Relaxed surfaces of TePbMgO6 (P42nm)

Miller indices refer to the conventional cell with roughly a = 4.8 Å, c = 9.5 Å. A slab's termination, or an adsorbate's site, needn't be the most stable one. Unless it was free, the lattice is the bulk crystal's, which may come from another functional.

A (100) slab with H added as an adsorbate (1 H, 8 Mg, 48 O, 8 Pb and 8 Te atoms, net moment 1 μB), relaxed in r2SCAN with the first 24 atoms held:
73
Lattice="-9.5333 0 0 -4.7667 -9.4982 0 0 0 23.5969" pbc="T T F"
O -8.959 -4.705 5.794
O -4.196 -4.705 5.793
O -13.411 -8.161 5.943
O -8.643 -8.16 5.944
O -8.747 -1.43 6.019
O -3.988 -1.429 6.014
Pb -9.451 -6.321 6.825
Pb -4.687 -6.321 6.826
Mg -9.453 -3.158 6.95
Mg -4.689 -3.159 6.951
Te -9.337 -0.031 7.047
Te -4.572 -0.032 7.048
O -10.511 -8.092 7.695
O -5.742 -8.089 7.697
O -5.705 -1.44 7.788
O -0.941 -1.437 7.784
O -10.666 -4.713 7.864
O -5.9 -4.712 7.867
O -12.893 -9.427 8.463
O -8.125 -9.427 8.46
O -8.079 -6.258 8.529
O -3.314 -6.258 8.53
O -8.096 -3.277 8.474
O -3.327 -3.276 8.472
Te -11.902 -4.755 9.296
Te -7.134 -4.751 9.302
Mg -11.85 -7.912 9.366
Mg -7.08 -7.903 9.357
Pb -7.069 -1.581 9.449
Pb -2.297 -1.583 9.44
O -10.986 -6.244 10.161
O -6.215 -6.239 10.163
O -10.912 -3.354 10.233
O -6.136 -3.346 10.228
O -10.779 -9.435 10.348
O -6.036 -9.428 10.331
O -3.652 -4.673 10.744
O -8.417 -4.664 10.763
O -13.295 -8.124 10.858
O -8.514 -8.093 10.873
O -8.611 -1.497 10.945
O -3.796 -1.481 10.981
Pb -9.453 -6.321 11.643
Pb -4.665 -6.335 11.636
Mg -4.69 -3.171 11.746
Te -9.494 -9.489 11.812
Mg -9.5 -3.149 11.762
Te -9.531 -0.008 11.802
O -10.471 -8.032 12.626
O -5.715 -8.013 12.603
O -10.515 -4.703 12.635
O -5.786 -4.687 12.593
O -5.641 -1.494 12.62
O -0.947 -1.477 12.62
O -13.059 -9.457 13.238
O -8.256 -9.363 13.263
O -3.304 -6.28 13.267
O -8.111 -6.15 13.311
O -3.432 -3.519 13.392
O -8.141 -3.315 13.405
Te -11.752 -4.837 14.037
Te -6.959 -4.746 14.032
Mg -11.852 -7.929 14.127
Mg -7.089 -7.796 14.06
Pb -7.073 -1.555 14.263
Pb -2.4 -1.582 14.317
O -11.176 -6.232 15.085
O -6.37 -6.135 15.073
O -6.254 -3.383 15.137
O -11.032 -3.497 15.16
O -6.469 -9.18 15.297
O -11.42 -9.45 15.353
H -6.006 -9.183 16.139

A (100) slab with H added as an adsorbate (1 H, 8 Mg, 48 O, 8 Pb and 8 Te atoms, net moment 1 μB), relaxed in r2SCAN with the first 24 atoms held:
73
Lattice="-9.5333 0 0 -4.7667 -9.4982 0 0 0 23.5969" pbc="T T F"
O -8.959 -4.705 5.794
O -4.196 -4.705 5.793
O -13.411 -8.161 5.943
O -8.643 -8.16 5.944
O -8.747 -1.43 6.019
O -3.988 -1.429 6.014
Pb -9.451 -6.321 6.825
Pb -4.687 -6.321 6.826
Mg -9.453 -3.158 6.95
Mg -4.689 -3.159 6.951
Te -9.337 -0.031 7.047
Te -4.572 -0.032 7.048
O -10.511 -8.092 7.695
O -5.742 -8.089 7.697
O -5.705 -1.44 7.788
O -0.941 -1.437 7.784
O -10.666 -4.713 7.864
O -5.9 -4.712 7.867
O -12.893 -9.427 8.463
O -8.125 -9.427 8.46
O -8.079 -6.258 8.529
O -3.314 -6.258 8.53
O -8.096 -3.277 8.474
O -3.327 -3.276 8.472
Te -11.903 -4.753 9.298
Te -7.139 -4.755 9.307
Mg -11.843 -7.905 9.351
Mg -7.092 -7.896 9.368
Pb -7.06 -1.583 9.445
Pb -2.288 -1.581 9.437
O -10.994 -6.234 10.175
O -6.216 -6.231 10.184
O -10.915 -3.358 10.239
O -6.149 -3.357 10.241
O -10.794 -9.415 10.316
O -6.034 -9.416 10.324
O -8.43 -4.671 10.773
O -3.646 -4.67 10.769
O -13.278 -8.12 10.851
O -8.54 -8.064 10.86
O -8.611 -1.505 10.914
O -3.838 -1.467 10.899
Pb -4.646 -6.344 11.65
Pb -9.486 -6.306 11.689
Mg -4.69 -3.127 11.721
Te -9.507 -9.484 11.773
Mg -9.5 -3.166 11.76
Te -9.512 -0.011 11.774
O -5.697 -1.485 12.545
O -10.487 -8.034 12.603
O -5.694 -8.031 12.609
O -0.927 -1.494 12.556
O -10.556 -4.685 12.74
O -5.661 -4.678 12.679
O -13.048 -9.489 13.217
O -8.277 -9.418 13.211
O -3.259 -6.301 13.295
O -8.066 -6.174 13.299
O -3.325 -3.164 13.314
O -8.098 -3.348 13.377
Te -6.93 -4.777 14.043
Mg -11.857 -7.993 14.07
Mg -7.059 -7.885 14.114
Te -11.861 -4.702 14.106
Pb -7.052 -1.586 14.253
Pb -2.288 -1.5 14.257
O -10.962 -6.346 15.026
O -6.375 -6.174 15.098
O -10.994 -3.354 15.167
O -6.26 -3.415 15.169
O -11.355 -9.469 15.302
O -6.575 -9.394 15.311
H -10.63 -6.175 15.916

A (100) slab with H added as an adsorbate (1 H, 8 Mg, 48 O, 8 Pb and 8 Te atoms, net moment 1 μB), relaxed in r2SCAN with the first 24 atoms held:
73
Lattice="-9.5333 0 0 -4.7667 -9.4982 0 0 0 23.5969" pbc="T T F"
O -8.959 -4.705 5.794
O -4.196 -4.705 5.793
O -13.411 -8.161 5.943
O -8.643 -8.16 5.944
O -8.747 -1.43 6.019
O -3.988 -1.429 6.014
Pb -9.451 -6.321 6.825
Pb -4.687 -6.321 6.826
Mg -9.453 -3.158 6.95
Mg -4.689 -3.159 6.951
Te -9.337 -0.031 7.047
Te -4.572 -0.032 7.048
O -10.511 -8.092 7.695
O -5.742 -8.089 7.697
O -5.705 -1.44 7.788
O -0.941 -1.437 7.784
O -10.666 -4.713 7.864
O -5.9 -4.712 7.867
O -12.893 -9.427 8.463
O -8.125 -9.427 8.46
O -8.079 -6.258 8.529
O -3.314 -6.258 8.53
O -8.096 -3.277 8.474
O -3.327 -3.276 8.472
Mg -7.081 -7.908 9.347
Te -11.899 -4.754 9.297
Te -7.137 -4.746 9.298
Mg -11.843 -7.915 9.37
Pb -2.292 -1.58 9.445
Pb -7.066 -1.583 9.455
O -10.987 -6.237 10.167
O -6.231 -6.239 10.16
O -10.916 -3.358 10.243
O -6.131 -3.354 10.233
O -10.776 -9.443 10.342
O -6.034 -9.424 10.327
O -8.523 -8.093 10.831
O -8.419 -4.654 10.763
O -3.636 -4.677 10.773
O -13.29 -8.138 10.856
O -8.615 -1.506 10.937
O -3.792 -1.483 10.972
Pb -4.675 -6.355 11.599
Pb -9.422 -6.329 11.626
Te -9.488 -9.482 11.806
Mg -4.659 -3.159 11.763
Mg -9.513 -3.138 11.775
Te -9.537 -0.022 11.81
O -10.49 -8.012 12.583
O -5.705 -8.006 12.596
O -5.714 -4.679 12.619
O -5.624 -1.501 12.615
O -0.953 -1.469 12.63
O -10.491 -4.718 12.68
O -13.036 -9.472 13.226
O -8.267 -9.318 13.233
O -3.324 -6.325 13.256
O -8.073 -6.146 13.291
O -8.126 -3.323 13.399
O -3.33 -3.509 13.527
Te -11.769 -4.935 14.012
Te -6.931 -4.746 14.024
Mg -11.849 -7.986 14.109
Mg -7.06 -7.795 14.093
Pb -7.058 -1.561 14.26
Pb -2.4 -1.381 14.467
O -11.18 -6.302 15.087
O -6.361 -6.121 15.086
O -6.253 -3.383 15.145
O -11.327 -9.467 15.319
O -10.987 -3.695 15.324
O -6.423 -9.143 15.378
H -10.569 -4.229 16.014

A (100) slab with H added as an adsorbate (1 H, 8 Mg, 48 O, 8 Pb and 8 Te atoms, net moment 1 μB), relaxed in r2SCAN with the first 24 atoms held:
73
Lattice="-9.5333 0 0 -4.7667 -9.4982 0 0 0 23.5969" pbc="T T F"
O -8.959 -4.705 5.794
O -4.196 -4.705 5.793
O -13.411 -8.161 5.943
O -8.643 -8.16 5.944
O -8.747 -1.43 6.019
O -3.988 -1.429 6.014
Pb -9.451 -6.321 6.825
Pb -4.687 -6.321 6.826
Mg -9.453 -3.158 6.95
Mg -4.689 -3.159 6.951
Te -9.337 -0.031 7.047
Te -4.572 -0.032 7.048
O -10.511 -8.092 7.695
O -5.742 -8.089 7.697
O -5.705 -1.44 7.788
O -0.941 -1.437 7.784
O -10.666 -4.713 7.864
O -5.9 -4.712 7.867
O -12.893 -9.427 8.463
O -8.125 -9.427 8.46
O -8.079 -6.258 8.529
O -3.314 -6.258 8.53
O -8.096 -3.277 8.474
O -3.327 -3.276 8.472
Mg -11.832 -7.905 9.349
Te -11.895 -4.756 9.3
Te -7.141 -4.75 9.302
Mg -7.104 -7.899 9.367
Pb -7.05 -1.583 9.448
Pb -2.288 -1.579 9.436
O -10.981 -6.232 10.171
O -6.221 -6.238 10.16
O -10.911 -3.356 10.229
O -6.13 -3.356 10.229
O -10.78 -9.414 10.316
O -6.011 -9.418 10.282
O -8.417 -4.683 10.786
O -3.617 -4.684 10.806
O -13.261 -8.11 10.852
O -8.544 -8.044 10.884
O -8.601 -1.502 10.91
O -3.813 -1.452 10.931
Pb -4.671 -6.354 11.602
Pb -9.492 -6.295 11.724
Mg -9.503 -3.159 11.747
Te -9.516 -9.473 11.792
Mg -4.633 -3.113 11.77
Te -9.515 -0.011 11.762
O -5.755 -8.049 12.53
O -0.942 -1.487 12.527
O -10.525 -8.015 12.6
O -5.671 -4.642 12.601
O -5.692 -1.48 12.559
O -10.597 -4.677 12.688
O -13.066 -9.474 13.216
O -8.303 -9.379 13.236
O -8.058 -3.343 13.32
O -8.094 -6.148 13.407
O -3.619 -6.453 13.527
O -3.295 -3.143 13.465
Te -6.883 -4.777 14.006
Mg -7.038 -7.887 14.087
H -4.402 -6.365 14.134
Mg -11.798 -7.959 14.163
Pb -7.111 -1.589 14.233
Te -11.601 -4.675 14.317
Pb -2.279 -1.476 14.264
O -6.065 -6.206 14.864
O -10.897 -6.279 14.98
O -6.323 -3.453 15.204
O -10.715 -3.252 15.153
O -6.513 -9.373 15.278
O -6.59 -0.016 15.31

A (100) slab with H added as an adsorbate (1 H, 8 Mg, 48 O, 8 Pb and 8 Te atoms, net moment 1 μB), relaxed in r2SCAN with the first 24 atoms held:
73
Lattice="-9.5333 0 0 -4.7667 -9.4982 0 0 0 23.5969" pbc="T T F"
O -8.959 -4.705 5.794
O -4.196 -4.705 5.793
O -13.411 -8.161 5.943
O -8.643 -8.16 5.944
O -8.747 -1.43 6.019
O -3.988 -1.429 6.014
Pb -9.451 -6.321 6.825
Pb -4.687 -6.321 6.826
Mg -9.453 -3.158 6.95
Mg -4.689 -3.159 6.951
Te -9.337 -0.031 7.047
Te -4.572 -0.032 7.048
O -10.511 -8.092 7.695
O -5.742 -8.089 7.697
O -5.705 -1.44 7.788
O -0.941 -1.437 7.784
O -10.666 -4.713 7.864
O -5.9 -4.712 7.867
O -12.893 -9.427 8.463
O -8.125 -9.427 8.46
O -8.079 -6.258 8.529
O -3.314 -6.258 8.53
O -8.096 -3.277 8.474
O -3.327 -3.276 8.472
Te -11.902 -4.755 9.295
Te -7.134 -4.751 9.303
Mg -11.85 -7.912 9.366
Mg -7.08 -7.903 9.358
Pb -7.068 -1.582 9.45
Pb -2.296 -1.583 9.441
O -10.988 -6.244 10.162
O -6.216 -6.238 10.167
O -10.912 -3.355 10.233
O -6.136 -3.346 10.23
O -10.78 -9.437 10.348
O -6.038 -9.427 10.332
O -3.652 -4.673 10.744
O -8.417 -4.663 10.761
O -13.297 -8.124 10.856
O -8.514 -8.095 10.872
O -8.617 -1.499 10.939
O -3.796 -1.481 10.979
Pb -9.452 -6.322 11.641
Pb -4.662 -6.335 11.637
Mg -4.687 -3.17 11.75
Te -9.494 -9.49 11.813
Mg -9.501 -3.149 11.761
Te -9.53 -0.009 11.801
O -10.471 -8.029 12.621
O -5.712 -8.016 12.604
O -10.512 -4.704 12.637
O -5.776 -4.687 12.605
O -5.637 -1.495 12.62
O -0.946 -1.475 12.624
O -13.044 -9.458 13.227
O -8.255 -9.361 13.266
O -3.309 -6.279 13.273
O -8.105 -6.15 13.303
O -3.42 -3.511 13.386
O -8.135 -3.313 13.396
Te -11.751 -4.834 14.037
Te -6.962 -4.744 14.033
Mg -11.849 -7.929 14.129
Mg -7.082 -7.794 14.06
Pb -2.4 -1.575 14.328
Pb -7.074 -1.55 14.267
O -11.171 -6.23 15.084
O -6.387 -6.132 15.085
O -6.265 -3.381 15.143
O -11.034 -3.495 15.163
O -11.382 -9.446 15.338
O -6.404 -9.173 15.298
H -6.303 -9.163 16.254

A (100) slab (8 Mg, 48 O, 8 Pb and 8 Te atoms), relaxed in r2SCAN with the first 24 atoms held:
72
Lattice="-9.5333 0 0 -4.7667 -9.4982 0 0 0 23.5969" pbc="T T F"
O -8.959 -4.705 5.794
O -4.196 -4.705 5.793
O -13.411 -8.161 5.943
O -8.643 -8.16 5.944
O -8.747 -1.43 6.019
O -3.988 -1.429 6.014
Pb -9.451 -6.321 6.825
Pb -4.687 -6.321 6.826
Mg -9.453 -3.158 6.95
Mg -4.689 -3.159 6.951
Te -9.337 -0.031 7.047
Te -4.572 -0.032 7.048
O -10.511 -8.092 7.695
O -5.742 -8.089 7.697
O -5.705 -1.44 7.788
O -0.941 -1.437 7.784
O -10.666 -4.713 7.864
O -5.9 -4.712 7.867
O -12.893 -9.427 8.463
O -8.125 -9.427 8.46
O -8.079 -6.258 8.529
O -3.314 -6.258 8.53
O -8.096 -3.277 8.474
O -3.327 -3.276 8.472
Te -11.902 -4.753 9.299
Te -7.136 -4.753 9.3
Mg -11.853 -7.904 9.363
Mg -7.085 -7.904 9.363
Pb -7.061 -1.581 9.445
Pb -2.294 -1.581 9.443
O -10.985 -6.238 10.169
O -6.219 -6.238 10.17
O -10.907 -3.353 10.227
O -6.142 -3.354 10.229
O -10.795 -9.42 10.333
O -6.029 -9.421 10.333
O -8.414 -4.672 10.764
O -3.646 -4.672 10.763
O -13.29 -8.103 10.87
O -8.523 -8.102 10.871
O -8.6 -1.488 10.93
O -3.833 -1.488 10.929
Pb -9.446 -6.33 11.653
Pb -4.678 -6.33 11.653
Mg -9.469 -3.155 11.735
Mg -4.702 -3.154 11.735
Te -9.518 -0.004 11.798
Te -4.751 -0.004 11.798
O -10.479 -8.027 12.623
O -5.713 -8.026 12.622
O -10.51 -4.678 12.637
O -5.742 -4.678 12.637
O -5.698 -1.509 12.566
O -0.93 -1.509 12.567
O -13.053 -9.461 13.236
O -8.286 -9.461 13.237
O -8.093 -6.187 13.313
O -3.326 -6.188 13.312
O -8.127 -3.342 13.402
O -3.361 -3.341 13.401
Te -11.723 -4.782 14.05
Te -6.956 -4.782 14.05
Mg -11.839 -7.909 14.148
Mg -7.071 -7.909 14.147
Pb -7.069 -1.573 14.271
Pb -2.303 -1.572 14.271
O -11.135 -6.18 15.082
O -6.367 -6.18 15.081
O -11.032 -3.414 15.156
O -6.262 -3.414 15.154
O -11.344 -9.456 15.303
O -6.576 -9.456 15.303
